Relaxed surfaces of BBe2 (Fm-3m)

Miller indices refer to the conventional cell with roughly a = 4.6 Å. A slab's termination, or an adsorbate's site, needn't be the most stable one. Unless it was free, the lattice is the bulk crystal's, which may come from another functional.

A (111) slab (6 B and 12 Be atoms), relaxed in r2SCAN:
18
Lattice="3.2319 0 0 -1.6159 2.7989 0 0 0 27.9335" pbc="T T F"
Be 1.616 0.933 7.018
B 0 0 7.441
Be 0 1.866 7.922
Be 0 0 9.443
B 0 1.866 10.027
Be 1.616 0.933 10.66
Be 0 1.866 12.051
B 1.616 0.933 12.636
Be 0 0 13.316
Be 1.616 0.933 14.618
B 0 0 15.297
Be 0 1.866 15.883
Be 0 0 17.273
B 0 1.866 17.907
Be 1.616 0.933 18.491
Be 0 1.866 20.011
B 1.616 0.933 20.492
Be 0 0 20.916

A (211) slab (22 B and 44 Be atoms), relaxed in r2SCAN with the first 24 atoms held:
66
Lattice="6.4638 0 0 3.2319 7.9165 0 0 0 23.6826" pbc="T T F"
B 1.616 0 10.442
B 4.848 0 10.442
Be 1.616 1.979 10.442
Be 4.848 1.979 10.442
Be 4.848 5.937 10.442
Be 8.08 5.937 10.442
Be 3.232 0.66 11.375
Be 6.464 0.66 11.375
B 3.232 2.639 11.375
B 6.464 2.639 11.375
Be 3.232 4.618 11.375
Be 6.464 4.618 11.375
Be 1.616 3.299 12.308
Be 4.848 3.299 12.308
B 4.848 5.278 12.308
B 8.08 5.278 12.308
Be 4.848 7.257 12.308
Be 8.08 7.257 12.308
B 0 0 13.241
B 3.232 0 13.241
Be 3.232 1.979 13.241
Be 6.464 1.979 13.241
Be 3.232 5.937 13.241
Be 6.464 5.937 13.241
Be 4.847 7.641 6.837
B 6.509 7.876 7.665
B 9.65 7.877 7.661
Be 3.19 1.877 7.803
Be 6.511 1.871 7.795
Be 3.681 6.118 7.787
Be 6.015 6.118 7.782
Be 8.081 6.696 8.413
Be 4.85 0.81 8.495
B 4.85 2.658 8.541
B 1.616 2.618 8.593
Be 4.848 4.537 8.646
Be 1.617 0.704 8.663
Be 8.083 4.478 8.739
Be 3.228 3.288 9.448
Be 6.467 3.286 9.441
B 3.207 5.293 9.421
B 6.49 5.292 9.417
Be 3.264 7.294 9.598
Be 6.43 7.295 9.597
Be 3.235 4.005 13.283
Be 6.459 4.01 13.324
Be 1.614 0.639 14.136
Be 4.849 0.644 14.137
B 1.647 2.745 14.311
B 4.825 2.752 14.302
Be 4.843 4.769 14.378
Be 8.082 4.761 14.385
Be 3.232 7.291 15.032
B 3.238 3.417 15.111
B 6.465 3.358 15.167
B 3.231 5.189 15.209
B 6.463 5.178 15.237
Be 6.458 7.159 15.218
Be 3.222 1.311 15.549
Be 1.115 1.882 15.95
Be 5.322 1.894 15.953
Be 4.799 6.111 15.967
Be 8.124 6.116 15.962
B 1.636 0.103 16.055
B 4.818 0.108 16.052
Be 6.456 0.243 16.885

A (210) slab (40 B and 80 Be atoms), relaxed in r2SCAN with the first 44 atoms held:
120
Lattice="5.5978 0 0 1.8659 16.6894 0 0 0 23.6401" pbc="T T F"
Be 5.598 1.252 10.287
Be 0.933 3.338 10.287
Be 1.866 5.424 10.287
Be 2.799 7.51 10.287
Be 3.732 9.596 10.287
Be 4.665 11.683 10.287
Be 5.598 13.769 10.287
Be 6.531 15.855 10.287
B 3.732 0.834 10.798
B 5.598 5.007 10.798
B 1.866 9.179 10.798
B 3.732 13.352 10.798
Be 1.866 0.417 11.309
Be 2.799 2.503 11.309
Be 3.732 4.59 11.309
Be 4.665 6.676 11.309
Be 5.598 8.762 11.309
Be 6.531 10.848 11.309
Be 1.866 12.934 11.309
Be 2.799 15.02 11.309
B 0.933 2.086 11.82
B 2.799 6.259 11.82
B 4.665 10.431 11.82
B 6.531 14.603 11.82
Be 4.665 1.669 12.331
Be 5.598 3.755 12.331
Be 0.933 5.841 12.331
Be 1.866 7.927 12.331
Be 2.799 10.014 12.331
Be 3.732 12.1 12.331
Be 4.665 14.186 12.331
Be 5.598 16.272 12.331
B 3.732 3.338 12.842
B 5.598 7.51 12.842
B 1.866 11.683 12.842
B 3.732 15.855 12.842
Be 0.933 0.834 13.353
Be 1.866 2.921 13.353
Be 2.799 5.007 13.353
Be 3.732 7.093 13.353
Be 4.665 9.179 13.353
Be 5.598 11.265 13.353
Be 6.531 13.352 13.353
Be 1.866 15.438 13.353
Be 4.236 1.823 7.288
Be 4.88 3.894 7.257
Be 5.839 16.41 7.399
Be 2.726 9.72 7.477
Be 4.043 12.432 7.474
B 2.646 0.992 7.558
B 4.642 14.211 7.587
Be 3.7 15.889 7.606
B 4.769 5.624 7.698
Be 5.698 7.411 7.692
B 1.886 8.045 7.673
B 6.521 9.34 7.7
B 2.982 14.051 7.735
Be 6.368 13.246 8.026
Be 0.728 0.841 8.123
Be 3.643 7.165 8.127
Be 1.925 2.649 8.174
Be 5.697 11.071 8.226
B 1.832 15.506 8.218
Be 3.022 5.093 8.261
Be 4.696 9.238 8.353
B 5.529 2.586 8.47
Be 0.867 4.636 8.536
B 1.792 6.628 8.542
B 3.773 10.859 8.547
B 5.757 15.009 8.632
Be 2.847 12.39 9.203
Be 3.709 2.074 9.322
Be 1.895 10.459 9.303
Be 2.808 0.036 9.353
Be 4.586 4.174 9.367
Be 5.495 6.296 9.445
Be 0.944 8.308 9.412
Be 3.957 14.645 9.409
B 2.72 3.761 9.617
Be 1.914 14.143 9.638
B 2.769 16.205 9.643
B 4.65 7.936 9.742
B 6.57 12.164 9.657
B 0.91 4.572 13.878
B 4.742 0.421 14.017
B 2.826 8.724 13.965
B 4.708 12.975 13.953
Be 3.858 2.12 14.217
Be 4.686 4.117 14.248
Be 2.863 12.564 14.21
Be 5.539 6.194 14.257
Be 6.517 8.329 14.345
Be 1.989 10.412 14.302
Be 3.659 14.655 14.315
Be 4.726 16.67 14.281
B 1.846 14.087 14.957
B 3.673 5.706 15.06
Be 6.648 12.115 15.092
B 2.038 1.706 15.183
B 5.651 10.084 15.163
Be 0.937 3.296 15.355
Be 1.799 5.423 15.394
Be 2.56 7.405 15.438
Be 4.537 11.668 15.388
Be 6.562 15.791 15.404
Be 0.183 1.3 15.485
Be 3.721 9.659 15.469
Be 5.537 14.018 15.452
Be 3.132 3.607 15.677
B 4.822 2.885 15.926
B 2.805 11.479 15.933
B 1.989 0.287 16.005
Be 5.356 4.972 15.986
B 6.366 6.914 15.989
Be 4.561 7.02 16.042
Be 3.45 13.433 15.981
B 4.551 15.547 15.999
Be 3.742 1.269 16.08
Be 5.825 8.627 16.34
Be 1.455 10.406 16.389

A (211) slab (44 B and 88 Be atoms), relaxed in r2SCAN with the first 48 atoms held:
132
Lattice="8.5508 0 0 3.6646 11.9686 0 0 0 23.6826" pbc="T T F"
Be 6.108 0.748 10.442
B 7.94 1.496 10.442
Be 1.222 2.244 10.442
Be 4.886 3.74 10.442
B 6.718 4.488 10.442
Be 8.551 5.236 10.442
Be 3.665 6.732 10.442
B 5.497 7.48 10.442
Be 7.329 8.228 10.442
Be 10.994 9.724 10.442
B 4.275 10.473 10.442
Be 6.108 11.221 10.442
Be 0.611 0.249 11.375
B 2.443 0.997 11.375
Be 4.275 1.745 11.375
Be 7.94 3.241 11.375
B 1.222 3.99 11.375
Be 3.054 4.738 11.375
Be 6.718 6.234 11.375
B 8.551 6.982 11.375
Be 10.383 7.73 11.375
Be 5.497 9.226 11.375
B 7.329 9.974 11.375
Be 9.162 10.722 11.375
B 5.497 0.499 12.308
Be 7.329 1.247 12.308
Be 2.443 2.743 12.308
B 4.275 3.491 12.308
Be 6.108 4.239 12.308
Be 9.772 5.735 12.308
B 3.054 6.483 12.308
Be 4.886 7.231 12.308
Be 8.551 8.727 12.308
B 10.383 9.475 12.308
Be 3.665 10.223 12.308
Be 7.329 11.719 12.308
B 0 0 13.241
Be 1.832 0.748 13.241
Be 5.497 2.244 13.241
B 7.329 2.992 13.241
Be 9.162 3.74 13.241
Be 4.275 5.236 13.241
B 6.108 5.984 13.241
Be 7.94 6.732 13.241
Be 3.054 8.228 13.241
B 4.886 8.976 13.241
Be 6.718 9.724 13.241
Be 10.383 11.221 13.241
Be 6.476 4.382 6.824
Be 4.014 10.367 6.83
B 7.306 2.937 7.649
B 8.487 0.024 7.658
B 6.057 6.003 7.658
B 4.857 8.918 7.661
Be 1.748 0.661 7.798
Be 5.497 2.722 7.778
Be 9.035 3.74 7.793
Be 4.613 4.889 7.764
Be 7.86 6.656 7.799
Be 3.044 8.711 7.773
Be 6.59 9.731 7.793
Be 10.711 10.869 7.772
Be 6.802 1.028 8.405
Be 4.361 7.014 8.414
Be 8.683 1.798 8.5
B 1.847 2.498 8.533
Be 6.245 7.784 8.472
B 7.95 8.487 8.535
Be 3.585 3.207 8.638
B 9.138 5.477 8.59
Be 9.695 9.193 8.649
B 6.693 11.46 8.59
Be 4.75 0.198 8.727
Be 7.365 4.754 8.657
Be 2.308 6.183 8.735
Be 4.905 10.73 8.664
B 4.913 1.972 9.411
Be 1.809 4.232 9.442
B 3.672 5.02 9.396
Be 9.147 7.223 9.444
B 2.461 7.964 9.415
Be 7.929 10.226 9.428
B 9.776 11.005 9.413
Be 3.044 1.236 9.455
Be 6.747 2.785 9.587
Be 5.552 5.719 9.587
Be 4.29 8.779 9.593
Be 11.65 11.695 9.596
Be 3.733 1.501 13.314
Be 9.831 7.492 13.299
Be 8.546 10.466 13.25
Be 8.509 1.717 14.096
Be 7.286 4.719 14.124
Be 6.118 7.755 14.141
Be 4.902 10.714 14.125
Be 3.656 3.369 14.284
Be 2.55 6.165 14.317
B 8.083 8.574 14.284
B 6.908 11.44 14.255
Be 5.063 0.246 14.412
B 9.145 5.643 14.392
Be 9.916 9.335 14.421
B 1.888 2.322 14.518
Be 11.592 11.681 14.925
Be 6.683 2.751 15.047
Be 4.28 8.735 15.041
B 3.197 1.079 15.116
B 9.246 7.356 15.107
B 8.068 10.237 15.134
B 4.747 1.94 15.158
Be 1.925 4.197 15.177
B 3.685 4.999 15.231
Be 5.442 5.702 15.236
B 10.915 7.929 15.183
Be 7.383 6.398 15.522
B 9.773 10.967 15.509
Be 1.211 0.632 15.663
B 9.227 2.639 15.786
Be 4.983 3.766 15.918
Be 8.559 4.583 15.885
Be 3.824 6.812 15.929
Be 7.149 8.619 15.934
Be 6.268 10.878 15.93
Be 6.216 0.884 16.014
B 5.646 7.513 16.04
Be 11.21 9.725 16.018
B 8.031 1.459 16.109
B 6.75 4.519 16.061
B 4.37 10.608 16.122
Be 5.227 9.098 16.845
Be 11.406 11.644 16.848
Be 7.61 3.109 16.861
